Relaxed point defects in ZrSi2 (Cmcm)

Each is one defect in a periodic cell, named by the atoms that it adds and removes. Nearby atoms may have rearranged, and its site needn't be the most stable one. Unless it was free, the lattice is the bulk crystal's, which may come from another functional.

Fe in place of one Zr atom (FeSi36Zr17, net moment 0.9 μB), relaxed in PBEsol:
54
Lattice="-5.5103 7.2846 -3.6562 5.5103 7.2846 -3.6562 -1.8368 -7.2846 -7.3124" pbc="T T T"
Si -3.687 3.618 -11.874
Si 0.014 3.616 -11.874
Zr -1.835 5.726 -11.868
Si -5.543 -0.796 -10.059
Si -1.839 -0.828 -10.055
Si 1.869 -0.797 -10.058
Zr -3.672 1.483 -10.058
Zr -0.002 1.481 -10.06
Si -1.838 3.613 -10.068
Si -3.668 6.546 -10.104
Si -0.005 6.55 -10.093
Si -5.526 3.618 -10.039
Si 1.86 3.612 -10.041
Zr -1.836 8.803 -10.037
Si -5.677 0.886 -8.356
Si 2.004 0.891 -8.357
Si -1.837 -3.687 -8.168
Zr -3.677 -1.562 -8.236
Zr 0 -1.559 -8.233
Si -1.837 0.741 -8.233
Si -3.674 3.629 -8.245
Si -0.002 3.63 -8.25
Si 3.679 3.667 -8.212
Zr 1.832 5.749 -8.232
Zr -1.844 5.753 -8.244
Si -0.002 8.065 -8.215
Si -1.844 10.909 -8.198
Zr 0.001 13.002 -8.249
Si -1.838 -0.841 -6.405
Zr -3.698 1.499 -6.435
Zr 0.023 1.504 -6.437
Si -5.512 3.632 -6.393
Si -1.839 3.619 -6.413
Si 1.841 3.636 -6.404
Si -3.677 6.538 -6.37
Si -0.003 6.464 -6.402
Si 3.677 6.537 -6.379
Zr -1.861 8.775 -6.366
Zr 1.861 8.773 -6.377
Si 0.003 10.886 -6.391
Fe -1.825 -5.184 -6.263
Zr 0.012 -1.53 -4.569
Si -1.84 0.765 -4.599
Si 1.841 0.765 -4.578
Si -3.666 3.61 -4.561
Si -0.001 3.635 -4.594
Zr -1.842 5.735 -4.569
Zr 1.839 5.742 -4.562
Si -0.001 8.03 -4.568
Si 3.845 8.142 -4.457
Si -3.848 8.154 -4.453
Zr -0.002 1.504 -2.783
Si -1.832 3.609 -2.743
Si 1.826 3.61 -2.739

Fe in place of one Si atom (FeSi35Zr18, net moment 2.7 μB), relaxed in PBEsol:
54
Lattice="-5.5103 7.2846 -3.6562 5.5103 7.2846 -3.6562 -1.8368 -7.2846 -7.3124" pbc="T T T"
Si -0.002 3.65 -11.885
Si -3.67 3.659 -11.877
Zr -1.835 5.773 -11.885
Si -5.531 -0.753 -10.073
Si 1.858 -0.763 -10.071
Si -1.838 -0.741 -10.072
Si 1.864 3.706 -10.055
Si -3.684 6.528 -10.056
Si 0.011 6.527 -10.056
Zr -1.836 8.817 -10.052
Zr -3.655 1.526 -10.032
Zr -0.017 1.525 -10.031
Si -1.834 3.645 -10.045
Zr -3.728 -1.506 -8.284
Zr 0.052 -1.505 -8.285
Si -1.839 -3.585 -8.219
Si -5.517 0.805 -8.233
Si 1.844 0.802 -8.233
Si -3.662 3.653 -8.215
Si -0.012 3.654 -8.215
Si 3.673 3.705 -8.239
Zr -1.838 5.782 -8.226
Zr 1.785 5.78 -8.17
Si -0.003 8.082 -8.221
Zr 0.004 13.056 -8.231
Si -1.838 0.541 -8.077
Zr -1.839 -5.723 -6.402
Si -0.028 -3.578 -6.398
Fe -1.837 -1.264 -6.4
Zr -3.686 1.526 -6.399
Zr 0.012 1.527 -6.401
Si -5.505 3.644 -6.397
Si -1.837 3.638 -6.398
Si 1.832 3.646 -6.395
Si -3.655 6.527 -6.378
Si -0.02 6.517 -6.381
Si 3.676 6.534 -6.38
Zr -1.837 8.828 -6.393
Zr 1.855 8.802 -6.418
Si 0.01 10.931 -6.398
Si -1.835 0.538 -4.719
Si 1.84 0.801 -4.565
Si -3.667 3.645 -4.578
Si -0.008 3.648 -4.575
Si 3.674 3.66 -4.577
Zr -1.839 5.776 -4.563
Zr 1.836 5.773 -4.569
Si -3.678 8.121 -4.569
Si 0.006 8.109 -4.576
Si 3.671 8.108 -4.563
Zr 0.055 -1.503 -4.515
Zr -0.019 1.516 -2.767
Si -1.839 3.643 -2.755
Si 1.829 3.647 -2.747
